Relaxed structures from a DFT study of interstitial H in amorphous In-Ga-Zn oxide (In:Ga:Zn = 2:3:1)

They can include metastable forms and reference structures, such as a clean host or a free molecule. Learned potentials proposed many of the starting structures, and made any amorphous part.

A periodic cell (Ga36HIn24O102Zn12, charge +1), relaxed in HSE06:
175
Lattice="12.983 0 0 0 12.983 0 0 0 12.983" pbc="T T T"
O 10.427 5.468 0.037
O 2.902 11.633 0.029
O 0.172 4.235 0.114
Ga 8.928 4.368 0.11
Ga 4.814 12.116 0.111
In 2.072 9.724 0.228
O 5.366 9.96 0.501
O 6.593 12.314 0.485
Ga 9.889 8.973 0.619
In 7.61 1.062 0.78
Ga 4.988 3.297 0.832
Ga 6.212 6.231 0.828
O 0.259 12.603 0.877
Zn 1.873 3.479 1.027
Ga 11.984 5.325 1.017
Zn 7.22 10.585 0.996
O 12.639 7.079 1.133
O 4.241 0.43 1.349
O 11.644 2.29 1.447
O 8.746 3.053 1.387
In 2.204 12.938 1.513
O 11.262 9.749 1.617
O 5.8 4.737 1.777
O 3.131 8.764 1.755
O 9.312 0.23 1.973
In 2.159 6.846 1.986
O 6.278 7.594 1.987
O 9.157 8.036 2.02
Ga 4.927 8.842 1.964
O 0.755 9.933 1.995
Zn 12.193 11.443 2.04
O 1.647 1.833 2.191
Ga 10.075 1.924 2.169
O 4.189 2.848 2.419
O 1.691 4.855 2.435
Ga 12.364 8.442 2.408
O 6.774 1.722 2.693
Ga 12.829 1.674 2.662
O 11.666 5.122 2.812
Ga 5.059 1.115 2.865
O 7.769 10.679 2.897
Ga 9.077 11.975 3.314
O 12.256 0.067 3.363
In 7.723 3.471 3.355
O 3.756 6.561 3.356
O 0.827 7.69 3.427
O 2.474 11.846 3.368
In 4.448 4.636 3.486
O 8.451 5.4 3.531
Zn 7.287 6.974 3.547
Ga 9.456 9.077 3.491
Ga 0.284 4.625 3.602
Ga 1.652 10.176 3.567
O 5.199 9.348 3.724
O 5.345 12.254 3.753
O 9.628 2.47 3.87
In 10.297 6.168 4.013
O 11.144 8.124 3.953
O 10.219 10.688 3.964
Ga 6.315 10.762 4.032
O 0.187 2.888 4.065
Zn 2.208 2.316 4.188
O 4.02 1.245 4.471
Ga 3.716 12.376 4.631
O 8.38 8.161 4.734
O 6.092 3.914 4.754
O 0.276 10.747 4.755
O 8.513 12.894 4.802
In 4.171 7.891 4.937
O 2.448 9.189 4.923
O 3.311 3.821 5.081
O 5.998 6.662 5.115
O 0.592 5.552 5.188
Ga 1.083 7.448 5.222
Ga 9.679 1.275 5.255
Zn 11.572 9.859 5.301
In 12.965 12.814 5.324
O 1.509 1.166 5.673
O 10.875 5.212 5.748
O 6.879 10.655 5.782
In 5.159 2.302 5.973
O 11.091 0.433 6.071
O 2.61 6.878 6.179
Ga 2.716 5.029 6.318
Ga 6.103 5.195 6.304
O 0.055 8.527 6.34
In 7.037 8.457 6.284
O 3.426 11.694 6.291
Ga 7.504 12.3 6.288
O 8.947 2.463 6.445
O 6.505 0.834 6.599
Ga 12.66 4.769 6.622
In 1.617 10.249 6.604
Ga 10.047 3.893 6.736
O 4.989 8.57 6.805
O 10.639 10.578 6.926
Ga 1.809 2.125 7.215
O 11.741 3.267 7.188
O 1.493 3.991 7.249
O 0.418 11.784 7.198
O 4.344 5.403 7.296
O 3.656 1.702 7.388
O 6.2 3.581 7.361
O 7.171 6.476 7.479
Ga 10.607 12.337 7.529
O 8.745 12.623 7.645
Ga 3.795 12.876 7.752
O 12.806 6.093 7.936
Ga 12.274 7.85 7.888
O 10.441 7.885 7.854
Zn 4.55 10.211 7.929
In 7.903 1.615 8.075
O 9.198 4.682 8.079
O 7.957 9.133 8.057
O 2.712 9.345 8.145
H 6.578 6.634 8.223
Ga 9.758 9.573 8.156
Zn 9.246 6.516 8.342
In 3.889 7.409 8.3
O 5.299 11.959 8.334
O 0.854 1.474 8.62
Ga 0.687 12.588 8.847
In 11.823 2.099 8.91
O 11.636 12.959 8.914
In 5.038 4.201 8.999
O 2.602 12.284 8.965
O 12.755 9.043 9.191
O 9.659 2.088 9.339
O 5.248 9.112 9.448
Ga 7.086 9.445 9.635
In 0.625 5.38 9.696
O 2.286 7.053 9.736
O 6.824 1.118 9.761
Zn 8.844 4.086 9.835
O 4.966 6.198 9.806
O 9.91 10.201 9.837
In 1.705 9.062 9.991
Ga 6.026 12.46 9.965
O 12.476 3.687 10.132
O 4.37 2.696 10.248
O 6.848 4.231 10.18
O 9.112 6.188 10.333
O 2.353 4.54 10.44
O 7.254 11.133 10.358
O 0.781 11.819 10.58
In 6.957 6.22 10.904
O 12.296 6.47 10.911
In 11.678 9.718 10.901
Zn 2.851 11.85 10.869
Zn 6.221 2.467 10.988
O 7.12 8.285 11.071
Ga 9.789 1.723 11.171
Ga 2.884 2.971 11.249
O 4.714 12.398 11.253
In 3.377 6.06 11.436
O 3.206 9.588 11.362
In 9.074 11.466 11.41
O 11.64 1.57 11.472
Ga 10.527 6.538 11.457
O 9.218 3.392 11.605
In 5.146 8.896 11.628
Ga 12.849 2.987 11.789
O 0.559 9.207 11.842
O 11.101 11.4 11.942
O 8.81 0.482 12.017
O 1.48 2.043 11.953
In 12.593 12.773 11.965
O 10.626 8.264 12.068
Zn 0.326 7.311 12.308
O 5.118 6.84 12.413
O 3.519 3.89 12.824
O 7.616 5.619 12.822
O 6.228 2.395 12.867
O 2.163 6.921 12.862
O 8.701 10.17 12.951

A periodic cell (Ga36HIn24O102Zn12, charge +1), relaxed in r2SCAN:
175
Lattice="12.983 0 0 0 12.983 0 0 0 12.983" pbc="T T T"
O 10.415 5.428 -0.001
O 3.493 3.805 0.055
O 0.18 4.244 0.116
Ga 8.886 4.373 0.116
O 8.652 10.136 0.055
Ga 4.846 12.086 0.124
In 2.11 9.593 0.194
O 6.668 12.303 0.364
O 5.344 10.036 0.609
Ga 9.82 8.898 0.675
In 7.6 1.094 0.792
Ga 6.201 6.226 0.817
O 0.263 12.61 0.827
Ga 5.001 3.276 0.951
Ga 11.952 5.299 1.017
Zn 1.856 3.48 1.103
Zn 7.208 10.631 1.129
O 12.573 7.072 1.165
O 4.275 0.395 1.36
O 11.701 2.254 1.399
O 8.805 3.028 1.383
In 2.228 12.854 1.483
O 11.171 9.763 1.64
O 5.899 4.732 1.815
O 6.291 7.632 1.943
O 0.695 9.924 1.898
O 9.345 0.166 1.973
In 2.095 6.825 2.02
Ga 4.902 8.834 2.049
O 3.081 8.948 1.981
Zn 12.216 11.416 1.999
Ga 10.143 1.847 2.137
O 9.158 7.955 2.1
O 1.703 1.777 2.18
Ga 12.319 8.477 2.404
O 1.564 4.861 2.46
Ga 12.876 1.617 2.629
O 4.296 2.857 2.594
O 6.831 1.633 2.698
O 11.56 5.054 2.799
Ga 5.1 1.079 2.913
O 7.812 10.652 2.973
O 3.784 6.587 3.186
O 12.215 0.018 3.294
In 7.831 3.398 3.342
O 2.477 11.763 3.331
O 0.838 7.82 3.436
Ga 1.761 9.99 3.427
Ga 9.124 11.97 3.365
Zn 7.27 6.984 3.507
Ga 9.426 9.092 3.534
Ga 0.17 4.547 3.606
In 4.683 4.739 3.621
O 8.416 5.394 3.603
O 5.34 12.17 3.708
O 5.31 9.259 3.805
O 9.725 2.405 3.852
In 10.264 6.18 4.032
O 11.144 8.13 3.995
Zn 2.324 2.297 4.122
O 0.213 2.808 4.059
Ga 6.343 10.728 4.113
O 10.233 10.675 4.052
O 4.068 1.175 4.515
Ga 3.699 12.319 4.61
O 8.279 8.191 4.705
O 0.327 10.643 4.668
O 6.348 3.737 4.792
O 8.483 12.878 4.837
O 5.765 6.313 4.915
In 4.176 7.807 4.899
O 2.549 9.173 4.918
O 3.439 3.806 5.104
O 0.42 5.569 5.138
Ga 1.011 7.382 5.205
In 12.972 12.701 5.226
Ga 9.703 1.235 5.259
Zn 11.636 9.801 5.298
O 1.577 1.004 5.53
O 10.783 5.184 5.789
O 6.817 10.664 5.889
In 5.148 2.35 6.022
O 2.591 6.767 6.036
O 11.117 0.371 6.051
Ga 6.578 5.142 6.171
Ga 2.602 4.89 6.321
O 3.515 11.621 6.295
Ga 7.477 12.316 6.346
O 8.888 2.398 6.42
In 7.052 8.434 6.37
O 0.104 8.494 6.377
In 1.673 10.232 6.514
Ga 12.571 4.7 6.61
O 6.498 0.864 6.709
Ga 9.959 3.842 6.754
O 4.967 8.441 6.832
O 10.716 10.527 6.946
O 1.282 3.778 6.958
Ga 1.765 1.982 7.082
O 7.45 6.488 7.064
O 0.434 11.729 7.14
O 11.629 3.214 7.208
O 5.944 3.84 7.338
O 3.617 1.66 7.363
Ga 10.636 12.294 7.519
O 8.77 12.567 7.684
Ga 3.843 12.853 7.733
O 10.469 7.763 7.828
Zn 4.661 10.183 7.808
O 3.501 5.254 7.864
O 12.867 6.031 7.909
Ga 12.301 7.782 7.915
O 9.016 4.558 8.079
Zn 9.099 6.456 8.14
In 3.505 7.317 8.118
O 8.017 9.149 8.055
Ga 9.839 9.464 8.105
In 7.978 1.557 8.152
O 2.758 9.389 8.152
O 5.339 11.946 8.359
O 0.835 1.409 8.537
Ga 0.68 12.538 8.783
In 11.85 2.07 8.926
O 2.616 12.284 8.938
O 11.66 12.876 8.929
In 4.921 4.421 9.071
O 12.641 9.114 9.154
H 5.524 8.382 9.319
O 9.706 2.034 9.354
O 5.576 9.349 9.466
O 4.92 6.604 9.741
O 2.003 7.212 9.694
O 6.822 1.174 9.832
In 0.65 5.436 9.752
Ga 7.643 9.571 9.807
Zn 8.731 4.153 9.866
O 9.644 9.959 9.891
In 1.633 9.304 9.967
Ga 6.044 12.495 9.983
O 12.542 3.698 10.112
O 6.727 4.351 10.214
O 9.068 6.211 10.25
O 4.319 2.824 10.286
O 7.311 11.251 10.501
O 0.833 11.769 10.539
O 2.36 4.814 10.755
In 6.929 6.331 10.875
O 12.233 6.528 10.894
In 11.548 9.625 10.896
Zn 2.822 12.142 10.869
Zn 6.133 2.552 11.007
Ga 9.825 1.789 11.184
O 7.254 8.369 11.163
In 3.314 6.605 11.348
O 4.713 12.388 11.255
O 11.68 1.583 11.423
Ga 2.907 3.158 11.374
Ga 10.46 6.501 11.418
O 3.302 9.133 11.384
O 9.132 3.42 11.575
In 9.031 11.587 11.648
In 5.346 9.053 11.703
Ga 12.904 2.996 11.778
O 0.504 9.272 11.804
O 11.075 11.399 11.829
O 1.519 2.047 11.872
In 12.606 12.751 11.905
O 8.904 0.596 12.146
O 10.565 8.208 12.126
Zn 0.205 7.38 12.325
O 5.161 6.921 12.41
O 7.632 5.672 12.805
O 6.229 2.442 12.891
O 2.911 11.559 12.916
O 2.085 7.2 12.96

A periodic cell (Ga36HIn24O102Zn12, charge +1), relaxed in HSE06:
175
Lattice="12.983 0 0 0 12.983 0 0 0 12.983" pbc="T T T"
O 10.401 5.44 0.012
O 8.676 10.183 0.044
O 3.497 3.792 0.064
O 0.152 4.216 0.124
Ga 8.881 4.377 0.121
Ga 4.839 12.1 0.118
In 2.112 9.596 0.194
O 6.654 12.316 0.358
O 5.356 10.027 0.596
Ga 9.83 8.936 0.668
In 7.592 1.095 0.785
Ga 6.179 6.218 0.814
O 0.284 12.58 0.809
Ga 5 3.264 0.959
Ga 11.947 5.294 1.016
Zn 1.848 3.474 1.097
Zn 7.216 10.646 1.111
O 12.549 7.066 1.157
O 4.269 0.386 1.375
O 11.689 2.227 1.433
O 8.801 3.034 1.388
In 2.229 12.844 1.491
O 11.194 9.758 1.639
O 5.877 4.731 1.813
O 6.253 7.608 1.95
O 0.711 9.906 1.901
O 9.328 0.17 1.99
In 2.105 6.832 2.021
Ga 4.905 8.85 2.043
O 3.089 8.938 1.968
Zn 12.245 11.409 2.008
O 9.115 8.01 2.068
O 1.701 1.763 2.171
Ga 10.125 1.844 2.152
O 1.554 4.877 2.433
Ga 12.315 8.458 2.402
Ga 12.882 1.621 2.647
O 4.299 2.854 2.603
O 6.823 1.648 2.68
O 11.575 5.046 2.8
Ga 5.103 1.074 2.919
O 7.779 10.677 2.966
O 3.755 6.564 3.214
O 12.261 0.008 3.3
In 7.83 3.401 3.338
O 2.483 11.754 3.334
O 0.826 7.798 3.427
Ga 1.76 9.99 3.431
Ga 9.103 11.961 3.367
Zn 7.276 6.982 3.499
Ga 9.413 9.072 3.533
Ga 0.191 4.561 3.604
In 4.684 4.733 3.622
O 8.436 5.395 3.588
O 5.336 12.175 3.728
O 5.286 9.268 3.802
O 9.7 2.401 3.863
In 10.288 6.133 4.046
O 11.113 8.095 3.978
O 10.209 10.656 4.04
Zn 2.34 2.296 4.117
O 0.245 2.824 4.051
Ga 6.331 10.725 4.12
O 4.084 1.179 4.526
Ga 3.696 12.327 4.613
O 8.231 8.222 4.695
O 0.326 10.636 4.671
O 6.366 3.733 4.793
O 8.488 12.875 4.842
O 5.757 6.306 4.897
In 4.177 7.801 4.892
O 2.525 9.144 4.917
O 3.463 3.812 5.114
O 0.412 5.58 5.138
Ga 1.031 7.384 5.2
In 0.003 12.694 5.23
Ga 9.699 1.231 5.267
Zn 11.626 9.8 5.287
O 1.578 1 5.523
O 10.791 5.158 5.797
O 6.81 10.673 5.892
O 11.12 0.35 6.024
In 5.164 2.348 6.035
O 2.603 6.757 6.039
Ga 6.572 5.152 6.149
Ga 2.628 4.887 6.333
O 3.499 11.614 6.286
Ga 7.475 12.32 6.342
In 7.047 8.434 6.377
O 0.111 8.482 6.374
O 8.926 2.377 6.465
In 1.67 10.22 6.512
Ga 12.589 4.699 6.614
O 6.527 0.88 6.723
Ga 9.981 3.829 6.787
O 4.965 8.431 6.826
O 1.297 3.773 6.929
O 10.718 10.516 6.95
O 7.467 6.485 7.028
Ga 1.774 1.98 7.069
O 0.446 11.719 7.135
O 11.653 3.216 7.224
O 3.621 1.642 7.349
O 5.901 3.883 7.315
Ga 10.649 12.286 7.499
O 8.783 12.548 7.671
Ga 3.828 12.839 7.725
O 10.474 7.763 7.822
Zn 4.655 10.173 7.825
O 3.47 5.261 7.901
O 12.866 6.026 7.924
Ga 12.302 7.777 7.906
O 9.046 4.564 8.1
Zn 9.097 6.458 8.138
In 3.499 7.317 8.117
O 8.013 9.132 8.059
Ga 9.832 9.455 8.101
In 8.018 1.511 8.179
O 2.747 9.377 8.151
O 5.326 11.948 8.357
O 0.84 1.406 8.517
Ga 0.684 12.541 8.775
In 11.864 2.064 8.926
O 2.611 12.271 8.931
O 11.67 12.886 8.898
In 4.938 4.46 9.064
O 12.644 9.091 9.163
H 5.51 8.383 9.344
O 9.725 2.02 9.372
O 5.572 9.348 9.478
O 4.917 6.626 9.737
O 2.005 7.208 9.694
O 6.816 1.176 9.826
In 0.633 5.441 9.769
Ga 7.64 9.574 9.809
Zn 8.734 4.177 9.885
O 9.64 9.94 9.882
In 1.632 9.277 9.967
Ga 6.036 12.498 9.977
O 12.558 3.684 10.106
O 6.73 4.381 10.209
O 4.322 2.887 10.279
O 9.063 6.23 10.269
O 7.331 11.271 10.467
O 0.835 11.813 10.542
O 2.329 4.843 10.797
In 6.931 6.343 10.892
O 12.228 6.515 10.92
In 11.545 9.624 10.882
Zn 2.815 12.164 10.867
Zn 6.126 2.569 10.997
Ga 9.844 1.8 11.202
O 7.233 8.379 11.162
In 3.301 6.619 11.347
O 4.709 12.399 11.25
O 11.692 1.577 11.441
Ga 2.913 3.189 11.374
Ga 10.455 6.516 11.437
O 3.298 9.125 11.384
O 9.145 3.426 11.585
In 9.034 11.608 11.624
In 5.332 9.038 11.709
Ga 12.919 2.988 11.769
O 0.51 9.288 11.794
O 11.071 11.408 11.771
O 1.54 2.066 11.857
In 12.599 12.742 11.911
O 8.911 0.603 12.15
O 10.569 8.228 12.123
Zn 0.201 7.401 12.336
O 5.153 6.912 12.397
O 7.612 5.661 12.81
O 6.221 2.436 12.886
O 2.922 11.552 12.928
O 2.084 7.212 12.968

A periodic cell (Ga36HIn24O102Zn12, charge +1), relaxed in r2SCAN:
175
Lattice="12.983 0 0 0 12.983 0 0 0 12.983" pbc="T T T"
O 2.889 11.643 0.004
O 0.152 4.284 0.08
Ga 8.95 4.346 0.102
Ga 4.816 12.107 0.135
In 2.063 9.716 0.202
O 5.33 9.964 0.513
O 6.595 12.29 0.53
Ga 9.894 8.95 0.61
In 7.605 1.058 0.777
Ga 5.027 3.34 0.913
Ga 6.376 6.283 0.905
O 0.247 12.643 0.9
Ga 11.97 5.374 1.006
Zn 7.192 10.541 1.018
Zn 1.817 3.486 1.05
O 12.665 7.12 1.122
O 4.241 0.461 1.351
O 11.705 2.308 1.407
O 8.781 3.018 1.368
In 2.208 12.932 1.528
O 11.23 9.788 1.608
O 5.903 4.769 1.812
O 3.089 8.836 1.799
O 9.346 0.202 1.929
In 2.099 6.879 1.985
O 6.389 7.68 2.031
O 9.251 7.963 2.027
Ga 4.906 8.795 1.969
O 0.722 9.975 1.961
Ga 10.13 1.89 2.122
Zn 12.173 11.466 2.054
O 1.676 1.853 2.205
O 1.595 4.889 2.396
Ga 12.339 8.491 2.405
O 4.231 2.927 2.502
O 6.793 1.699 2.685
Ga 12.853 1.68 2.672
O 11.6 5.142 2.783
Ga 5.063 1.135 2.878
O 7.808 10.627 2.904
O 3.787 6.617 3.193
Ga 9.09 11.981 3.301
O 12.225 0.088 3.37
In 7.795 3.417 3.387
O 0.817 7.775 3.434
O 2.474 11.833 3.375
O 8.433 5.389 3.502
Ga 9.42 9.106 3.466
Ga 1.668 10.133 3.53
Ga 0.212 4.631 3.577
In 4.636 4.761 3.605
Zn 7.23 6.919 3.623
O 5.191 9.349 3.719
O 5.37 12.245 3.744
O 9.718 2.431 3.837
In 10.247 6.241 3.984
O 11.15 8.18 3.974
Ga 6.328 10.739 4.035
O 10.228 10.702 3.969
O 0.192 2.9 4.076
Zn 2.256 2.367 4.19
O 4.003 1.23 4.466
Ga 3.737 12.353 4.629
O 8.377 8.126 4.705
O 0.279 10.733 4.738
O 6.232 3.817 4.819
O 8.514 12.903 4.786
In 4.158 7.871 4.89
O 2.474 9.203 4.919
O 5.797 6.406 4.957
O 3.404 3.842 5.127
O 0.525 5.571 5.144
Ga 9.716 1.256 5.245
Ga 1.07 7.424 5.216
Zn 11.575 9.839 5.286
In 12.979 12.803 5.324
O 1.516 1.191 5.663
O 10.84 5.214 5.703
O 6.906 10.644 5.784
In 5.148 2.321 5.968
O 11.11 0.436 6.114
O 2.632 6.837 6.076
In 7.112 8.437 6.333
O 0.06 8.502 6.35
O 3.466 11.697 6.311
Ga 7.506 12.304 6.284
O 8.923 2.466 6.378
Ga 2.793 5.032 6.393
Ga 6.289 5.196 6.372
O 6.459 0.808 6.588
Ga 12.629 4.758 6.557
In 1.613 10.23 6.584
Ga 10.026 3.893 6.69
O 5.04 8.59 6.715
O 10.651 10.563 6.919
O 11.732 3.252 7.145
Ga 1.801 2.129 7.218
O 0.444 11.792 7.2
O 1.499 4.008 7.263
O 7.266 6.513 7.284
O 3.654 1.731 7.412
O 6.247 3.535 7.426
O 4.4 5.441 7.384
Ga 10.577 12.315 7.545
O 8.728 12.654 7.647
Zn 4.584 10.247 7.802
Ga 3.818 12.9 7.767
O 12.724 6.037 7.914
O 10.406 7.842 7.872
Ga 12.241 7.809 7.878
In 7.826 1.695 8.036
O 9.219 4.632 8.087
O 7.979 9.203 8.073
O 2.771 9.4 8.119
Zn 9.052 6.504 8.182
Ga 9.79 9.552 8.167
In 4.163 7.45 8.314
O 5.311 11.956 8.35
O 0.825 1.493 8.627
In 11.755 2.042 8.847
Ga 0.692 12.59 8.852
O 11.63 12.905 8.941
In 5.063 4.23 9.028
O 2.611 12.364 9.005
O 12.762 9.02 9.157
O 9.623 2.042 9.313
O 2.262 7.058 9.301
O 5.253 9.076 9.384
Ga 7.086 9.441 9.631
O 6.76 1.156 9.75
In 0.391 5.212 9.668
Zn 8.868 4.089 9.839
H 2.503 6.236 9.766
O 9.932 10.227 9.835
In 1.728 9.107 9.919
Ga 6.033 12.468 9.979
O 4.838 6.161 10.052
O 12.311 3.57 10.197
O 6.851 4.217 10.204
O 4.287 2.777 10.289
O 9.087 6.191 10.271
O 7.224 11.114 10.394
O 2.229 4.725 10.545
O 0.768 11.75 10.566
In 6.976 6.224 10.865
O 12.258 6.477 10.87
In 11.698 9.715 10.879
Zn 2.87 11.863 10.874
Zn 6.166 2.461 11.011
Ga 9.741 1.679 11.142
O 7.11 8.288 11.078
Ga 2.775 3.043 11.231
O 3.214 9.573 11.324
O 4.726 12.413 11.275
Ga 10.478 6.549 11.411
In 9.062 11.43 11.436
O 11.569 1.492 11.553
O 9.221 3.367 11.59
In 5.145 8.89 11.637
In 3.547 5.865 11.837
O 0.578 9.168 11.79
Ga 12.716 2.93 11.897
O 8.739 0.455 11.989
O 1.432 2.098 11.994
O 11.086 11.345 12.01
In 12.586 12.716 11.972
O 10.634 8.258 12.053
Zn 0.315 7.281 12.261
O 5.164 6.929 12.617
O 7.668 5.63 12.794
O 2.166 6.992 12.842
O 6.207 2.422 12.884
O 3.524 3.937 12.862
O 10.429 5.473 12.979
O 8.652 10.099 12.951

A periodic cell (Ga36HIn24O102Zn12, charge +1), relaxed in HSE06:
175
Lattice="12.983 0 0 0 12.983 0 0 0 12.983" pbc="T T T"
O 10.402 5.482 0.016
O 2.898 11.645 0.01
O 0.115 4.261 0.086
Ga 8.936 4.344 0.105
Ga 4.813 12.118 0.131
In 2.07 9.731 0.203
O 5.347 9.962 0.51
O 6.586 12.305 0.516
Ga 9.905 8.996 0.614
In 7.598 1.059 0.769
Ga 5.024 3.346 0.899
Ga 6.353 6.28 0.901
O 0.272 12.617 0.877
Zn 1.812 3.491 1.036
Ga 11.953 5.367 1.007
Zn 7.199 10.564 1.011
O 12.624 7.112 1.118
O 4.234 0.45 1.362
O 11.687 2.282 1.445
O 8.776 3.018 1.373
In 2.21 12.932 1.532
O 11.262 9.788 1.614
O 3.112 8.791 1.736
O 5.892 4.767 1.806
O 9.323 0.203 1.951
In 2.115 6.873 1.983
O 6.369 7.656 2.04
O 9.217 8.016 2
Ga 4.914 8.796 1.958
O 0.754 9.965 1.969
Ga 10.109 1.883 2.142
Zn 12.207 11.463 2.055
O 1.67 1.848 2.187
O 1.58 4.896 2.377
Ga 12.336 8.472 2.406
O 4.225 2.933 2.483
O 6.785 1.71 2.664
Ga 12.859 1.683 2.688
O 11.601 5.124 2.785
Ga 5.062 1.144 2.871
O 7.767 10.65 2.906
O 3.775 6.598 3.205
Ga 9.063 11.968 3.307
O 12.269 0.078 3.372
In 7.788 3.421 3.374
O 0.811 7.755 3.419
O 2.464 11.852 3.384
O 8.45 5.386 3.513
Ga 9.402 9.08 3.474
Ga 0.22 4.634 3.573
In 4.641 4.753 3.6
Zn 7.232 6.91 3.631
Ga 1.652 10.163 3.551
O 5.169 9.345 3.712
O 5.356 12.249 3.757
O 9.685 2.426 3.853
In 10.271 6.191 4.01
O 11.124 8.142 3.964
Ga 6.299 10.736 4.04
O 10.192 10.677 3.967
O 0.217 2.907 4.073
Zn 2.273 2.375 4.182
O 4.027 1.248 4.468
Ga 3.728 12.378 4.633
O 8.333 8.148 4.71
O 0.261 10.731 4.745
O 6.242 3.805 4.794
O 8.517 12.896 4.796
O 5.777 6.388 4.949
In 4.146 7.864 4.883
O 2.462 9.21 4.913
O 3.426 3.856 5.124
O 0.483 5.582 5.138
Ga 1.057 7.415 5.201
Ga 9.706 1.252 5.258
Zn 11.554 9.836 5.276
In 0.007 12.802 5.326
O 1.525 1.18 5.644
O 10.841 5.199 5.73
O 6.883 10.652 5.788
In 5.177 2.325 5.971
O 2.62 6.829 6.033
O 11.112 0.415 6.09
In 7.102 8.45 6.345
O 3.466 11.705 6.306
Ga 7.502 12.302 6.279
O 8.957 2.444 6.434
Ga 2.813 5.04 6.389
Ga 6.284 5.212 6.358
O 0.063 8.488 6.352
O 6.494 0.827 6.608
Ga 12.656 4.749 6.575
In 1.604 10.215 6.584
Ga 10.04 3.885 6.727
O 5.032 8.577 6.712
O 10.657 10.546 6.926
Ga 1.815 2.127 7.191
O 11.747 3.253 7.165
O 1.509 3.998 7.209
O 0.462 11.788 7.192
O 7.278 6.52 7.256
O 3.663 1.725 7.384
O 6.216 3.587 7.395
O 4.378 5.479 7.408
Ga 10.596 12.3 7.528
O 8.744 12.623 7.637
Zn 4.569 10.251 7.796
Ga 3.82 12.903 7.757
O 12.758 6.026 7.942
O 10.424 7.835 7.888
Ga 12.256 7.796 7.884
In 7.881 1.622 8.07
O 9.259 4.639 8.121
O 7.985 9.187 8.082
O 2.756 9.428 8.127
Zn 9.048 6.506 8.188
Ga 9.794 9.539 8.171
In 4.193 7.46 8.339
O 5.306 11.961 8.347
O 0.828 1.496 8.593
In 11.767 2.029 8.839
Ga 0.709 12.6 8.838
O 11.644 12.908 8.914
In 5.085 4.261 9.016
O 2.619 12.393 9.001
O 12.777 8.992 9.177
O 9.644 2.022 9.336
O 2.326 7.103 9.322
O 5.255 9.086 9.381
Ga 7.083 9.446 9.633
In 0.33 5.202 9.721
H 2.462 6.231 9.732
O 6.765 1.148 9.754
O 9.942 10.222 9.83
Zn 8.864 4.093 9.858
In 1.74 9.108 9.927
Ga 6.03 12.463 9.975
O 4.867 6.162 10.066
O 12.308 3.532 10.207
O 6.856 4.225 10.199
O 4.282 2.823 10.259
O 9.07 6.206 10.292
O 7.241 11.124 10.373
O 2.207 4.762 10.519
O 0.788 11.789 10.561
In 6.975 6.226 10.88
O 12.229 6.473 10.905
In 11.695 9.688 10.873
Zn 2.865 11.907 10.874
Zn 6.149 2.473 10.995
O 7.086 8.291 11.073
Ga 9.764 1.681 11.164
Ga 2.782 3.089 11.211
O 3.218 9.548 11.337
O 4.728 12.415 11.271
Ga 10.449 6.563 11.443
In 9.073 11.436 11.418
O 11.583 1.469 11.585
O 9.238 3.365 11.602
In 5.143 8.889 11.649
In 3.539 5.89 11.814
O 0.588 9.181 11.79
Ga 12.726 2.903 11.904
O 8.761 0.451 11.998
O 1.46 2.134 11.982
O 11.095 11.326 11.977
In 12.582 12.686 11.97
O 10.621 8.274 12.059
Zn 0.306 7.302 12.28
O 5.149 6.936 12.617
O 3.536 3.963 12.835
O 7.642 5.614 12.795
O 2.141 6.939 12.847
O 6.196 2.416 12.874
O 8.671 10.146 12.95
